Crystal record: Cu4SiP (R-3m)

Cu4SiP was built from Rh4SiP (R-3m; itself a constructed crystal) by replacing Rh by Cu.

We optimised the atoms and lattice with plane-wave r2SCAN in our DFT code, keeping the symmetry. For comparison we relaxed it with the hybrid HSE06 (our DFT code).

Computing times, on virtual CPUs of a shared AMD EPYC server
Method | k-points | One run
r2SCAN (our DFT code) | 11×11×11 | 60 s on 1 CPU
TM (VASP) | 11×11×11 | not given
r2SCAN+SOC (our DFT code) | 11×11×11 | 64 s on 2 CPUs
HSE06 (our DFT code) | 9×9×9 | 32 s on 8 CPUs
One run is the wall time to compute the 6-atom cell from scratch, at fixed geometry with those k-points, plus any analysis of its bands, orbitals and charges, which differs between methods.

The formation energy's elemental references include orthorhombic P. The plasma energy is the unscreened one, from the bands' slopes on the Fermi surface, which was sampled on a fine grid of its own, and not on the k-mesh. It is not the plasmon's energy, which is shifted by transitions between bands. Among metals that have been measured, Drude fits to optical data mostly come within 10% of such values for simple and noble metals. They are up to about 40% lower for transition metals and their compounds, and lower still for strongly correlated ones. The mean over directions is a root mean square. The resistivity is only the part that phonons cause in a perfect, ordered crystal, by the Boltzmann equation with harmonic phonons and no thermal expansion. In tests, half of 74 compounds measured 1.1 to 2 times r2SCAN's value, or 1.2 to 2.1 times PBEsol's, in part from their defects. A quarter measured more, carbides often several times as much, and a few about a third less than was computed. The mean over directions is the inverse of the mean conductivity, and is near a polycrystal's value. HSE06 tends to make a metal's bands too wide and its moments too large, so a GGA is often nearer to measurement.

The crystal is trigonal, R-3m (No. 166, hexagonal axes), with a = 3.853 Å, c = 19.027 Å. Its sites are Si 3a (0, 0, 0); P 3b (0, 0, 1/2); Cu 6c (0, 0, 0.1253), 6c (0, 0, 0.3766).

At 0 K, r2SCAN finds no imaginary vibration in a supercell of 384 atoms.

Formation energy (eV/atom): r2SCAN gives −0.026, HSE06 gives 0.019
Volume per atom (Å³): r2SCAN gives 13.59, HSE06 gives 13.95
Resistivity from phonons at 300 K (mean over directions), in μΩ cm: r2SCAN gives 7.09
Drude plasma energy (mean over directions), in eV: r2SCAN gives 7.75

It has no band gap in r2SCAN. It has none in HSE06 either.